Relaxed structures from a DFT study of these cases:
- a 2-atom Rh cluster on bare rutile TiO2(110)
- a single Rh adatom on bare rutile TiO2(110)
- a 3-atom Rh cluster on bare rutile TiO2(110)
- a 4-atom Rh cluster on bare rutile TiO2(110)
- a 5-atom Rh cluster on bare rutile TiO2(110)
- a 6-atom Rh cluster on bare rutile TiO2(110)

They can include metastable forms and reference structures, such as a clean host or a free molecule. Learned potentials proposed many of the starting structures, and made any amorphous part.

A slab (H12O78Rh6Ti36, net moment 2 μB), relaxed in rev-vdW-DF2 with the first 54 atoms held:
132
Lattice="10.9719 0 0 3.3121 10.4601 0 0 0 28.6" pbc="T T F"
H 0.693 0.504 2
H 3.074 2.247 2
H 5.455 3.991 2
H 7.836 5.734 2
H 10.216 7.477 2
H 12.597 9.221 2
H 6.2 1.511 2.433
O 2.484 1.582 2.391
O 4.865 3.325 2.391
H 8.581 3.255 2.433
H 10.962 4.998 2.433
O 7.245 5.068 2.391
H 2.371 6.741 2.433
O 9.626 6.812 2.391
H 4.751 8.485 2.433
O 12.007 8.555 2.391
H 7.132 10.228 2.433
O 3.415 10.298 2.391
O 6.676 0.872 3.001
O 9.057 2.615 3.001
O 11.438 4.358 3.001
O 2.846 6.102 3.001
O 5.227 7.845 3.001
O 7.608 9.588 3.001
Ti 0 0 4.27
Ti 5.486 0 4.27
O 9.032 0.152 4.27
O 4.321 1.591 4.27
Ti 2.381 1.743 4.27
Ti 7.867 1.743 4.27
O 11.413 1.895 4.27
O 6.701 3.335 4.27
Ti 4.761 3.487 4.27
Ti 10.247 3.487 4.27
O 2.821 3.639 4.27
O 9.082 5.078 4.27
Ti 1.656 5.23 4.27
Ti 7.142 5.23 4.27
O 5.202 5.382 4.27
O 11.463 6.822 4.27
Ti 4.037 6.973 4.27
Ti 9.523 6.973 4.27
O 7.583 7.125 4.27
O 2.871 8.565 4.27
Ti 6.417 8.717 4.27
Ti 11.903 8.717 4.27
O 9.964 8.869 4.27
O 5.252 10.308 4.27
O 6.676 0.872 5.538
O 9.057 2.615 5.538
O 11.438 4.358 5.538
O 2.846 6.102 5.538
O 5.227 7.845 5.538
O 7.608 9.588 5.538
O 2.397 1.727 6.301
O 4.784 3.476 6.313
O 7.161 5.217 6.313
O 9.55 6.965 6.3
O 11.956 8.731 6.328
O 14.271 10.427 6.329
Ti 3.547 2.587 7.449
Ti 8.386 6.127 7.448
Ti 1.115 0.816 7.494
Ti 5.966 4.358 7.482
O 4.814 5.924 7.542
Ti 10.806 7.915 7.494
O 8.629 0.714 7.608
O 4.736 1.024 7.564
O 11.013 2.458 7.56
O 7.12 2.775 7.556
O 2.424 4.181 7.551
O 9.508 4.519 7.564
O 11.892 6.24 7.572
O 7.197 7.676 7.551
O 3.305 7.986 7.616
O 9.559 9.428 7.559
O 5.688 9.731 7.573
Ti 6.683 0.87 7.655
Ti 9.07 2.614 7.656
Ti 11.449 4.362 7.66
Ti 2.856 6.093 7.653
Ti 5.247 7.84 7.654
Ti 7.614 9.588 7.66
Ti 13.11 9.584 7.741
O 0.07 0.036 8.868
O 2.421 1.756 8.853
O 4.782 3.486 8.883
O 7.151 5.22 8.883
O 9.511 6.949 8.853
O 11.862 8.671 8.869
O 6.643 0.906 9.556
O 9.049 2.664 9.556
O 11.456 4.346 9.58
O 2.895 6.025 9.555
O 5.296 7.787 9.555
O 7.627 9.577 9.58
Ti 2.405 1.737 10.638
Ti 9.533 6.958 10.638
O 9.058 0.128 10.66
Ti 4.791 3.487 10.674
Ti 7.145 5.21 10.674
O 2.88 8.565 10.656
Ti 7.906 1.703 10.876
Ti 4.032 6.994 10.871
O 4.348 1.633 11.048
O 11.517 1.911 10.968
O 6.704 3.344 11.044
Ti 10.278 3.522 11.01
O 9.046 5.073 11.047
Ti 1.663 5.174 11.012
O 5.234 5.351 11.05
O 11.394 6.782 10.955
Ti 6.483 8.704 11.011
Ti 11.913 8.7 10.98
O 9.927 8.784 10.963
O 5.321 10.371 10.96
Ti 3.335 10.454 10.977
Ti 8.769 10.451 11.01
O 2.892 3.62 11.054
O 7.59 7.062 11.053
O 6.81 0.728 12.135
O 9.168 2.454 12.135
O 11.455 4.348 12.141
O 2.771 6.243 12.134
O 5.129 7.97 12.134
O 7.624 9.579 12.141
Rh 9.984 0.878 13.233
Rh 12.932 7.82 13.23
Rh 3.873 9.224 13.231
Rh 11.381 9.938 13.232
Rh 12.176 8.892 15.287
Rh 14.043 10.259 15.295
